Relaxed structures from a DFT study of Mg on Si's site next to Sn on Si's site in SiO2 (P3221)

They can include metastable forms, forms that only their symmetry keeps from distorting, and reference structures, such as a clean host or a free molecule. Many lattices were held, and may come from another functional. Learned potentials proposed many of the starting structures, and made any amorphous part.

A supercell with the defect (1 Mg, 96 O, 46 Si and 1 Sn atoms, charge -2), relaxed in r2SCAN:
144
Lattice="-12.2981 4.2602 0 -2.4596 -12.7805 0 7.3788 4.2602 10.8321" pbc="T T T"
Si -5.976 -10.5 0.034
Si -8.521 2.273 0.044
Si -8.497 -6.292 0.065
Mg -13.509 -5.895 0.114
O -11.656 -6.051 0.434
O -6.999 -6.006 0.61
O -2.225 -5.919 0.6
O -4.644 -1.781 0.649
O -11.973 2.43 0.627
O -7.018 2.42 0.62
O -4.529 -10.255 0.669
O -9.61 -1.8 0.66
O -7.114 -2.484 1.144
O -4.591 -6.774 1.157
O -12.083 -2.541 1.151
O -2.167 -2.496 1.155
O -9.493 1.676 1.204
O -4.542 1.763 1.183
O -9.343 -6.804 1.338
O -2.075 -10.968 1.584
Si -10.92 -6.532 1.728
Si -1.262 -6.533 1.749
Si -6.045 -6.53 1.804
Si -8.571 -2.264 1.804
Si -3.628 -2.281 1.809
Si -10.964 1.96 1.804
Si -6.018 1.959 1.791
Si -3.582 -10.759 1.915
O -11.496 -7.886 2.433
O -1.831 -7.874 2.435
O -11.494 0.572 2.437
O -6.554 0.575 2.428
O -1.839 0.654 2.443
O -6.596 -7.903 2.45
O -9.04 -3.651 2.464
O -4.142 -3.661 2.469
O -1.121 -5.415 2.929
O 1.379 -1.156 2.942
O -8.489 -1.124 2.948
O -10.914 -5.431 2.959
O -5.998 -5.418 2.983
O -3.587 -1.186 2.998
O -5.988 3.075 2.958
O -3.761 -9.62 3.097
Si -7.531 -8.547 3.601
Si -2.716 -8.518 3.628
Si -9.985 -4.302 3.607
Si -5.085 -4.263 3.64
Si -0.159 -4.301 3.58
Si -7.532 0.01 3.584
Si -2.671 -0.011 3.627
Si -10.007 4.296 3.556
O -1.059 -3.117 4.206
O -8.455 1.173 4.212
O -8.501 -7.441 4.257
O -3.58 -7.346 4.326
O -10.889 -3.147 4.282
O -6.027 -3.112 4.271
O 1.351 1.119 4.291
O -3.626 1.069 4.352
O -1.713 -9.138 4.747
O -6.602 -0.598 4.749
O -1.65 -0.613 4.733
O -9.08 3.669 4.735
O -9.021 -4.912 4.757
O -4.17 -4.866 4.826
O 0.759 -4.922 4.758
O -4.133 3.613 4.764
Si -8.535 -6.304 5.402
Si 1.328 -6.276 5.433
Si -6.071 -1.963 5.42
Si -1.113 -1.992 5.366
Si -8.535 2.303 5.37
Si 1.276 2.271 5.408
Si -3.645 -6.239 5.493
Si -3.653 2.241 5.462
O -7.059 -6.123 6.017
O 0.341 -1.76 6.02
O -4.587 -1.705 5.999
O -7.069 2.589 5.983
O -2.174 -5.989 6.112
O -9.533 -1.729 6.094
O -2.197 2.466 6.118
O 2.732 2.528 6.068
O -2.111 -2.491 6.521
O 0.299 -6.779 6.577
O 2.779 -2.47 6.55
O -7.077 -2.411 6.595
O -4.667 1.786 6.632
O 0.281 1.786 6.593
O -7.094 6.027 6.576
O -4.629 -6.779 6.658
Si -3.587 -2.289 7.144
Si -6.135 -6.658 7.243
Si -1.145 -6.514 7.242
Si 1.329 -2.232 7.214
Si -6.164 2.003 7.195
Si 3.752 2.037 7.222
Si -8.514 -2.169 7.302
Si -1.168 1.99 7.269
O -4.094 -3.715 7.656
O -6.791 0.631 7.718
O -4.222 4.678 7.75
O -1.683 -7.897 7.877
O -9.041 -3.595 7.858
O 0.793 -3.6 7.88
O -1.652 0.604 7.932
O 3.241 0.663 7.897
O -3.499 -1.2 8.338
O 1.358 -1.079 8.35
O -1.022 -5.413 8.413
O 3.712 -5.282 8.431
O -6.14 3.064 8.419
O -1.095 3.129 8.419
O 3.846 3.169 8.369
O -6.24 -5.696 8.506
Si 2.355 -8.495 9.028
Si 4.628 -4.067 9.041
Si 2.257 0.07 9.036
Si -5.131 4.178 8.999
Si -0.178 4.3 9.045
Si -0.104 -4.255 9.059
Sn -5.348 -4.07 9.127
Si -2.61 -0.074 9.06
O 3.607 -2.827 9.44
O -6.604 -2.724 9.429
O 1.301 1.246 9.603
O 1.426 -7.367 9.704
O -1.066 -3.15 9.725
O -3.565 1.067 9.679
O -6.017 5.353 9.66
O -1.115 5.46 9.652
O 0.85 -4.867 10.21
O -1.661 -0.666 10.226
O -4.178 3.566 10.151
O 5.731 3.602 10.166
O 0.753 3.713 10.238
O 3.108 -0.474 10.299
O -6.797 -0.006 10.321
O -4.098 -4.809 10.421
Si 3.695 -1.917 10.777
Si -3.681 2.188 10.828
Si 6.239 2.223 10.816
Si 1.27 2.302 10.829
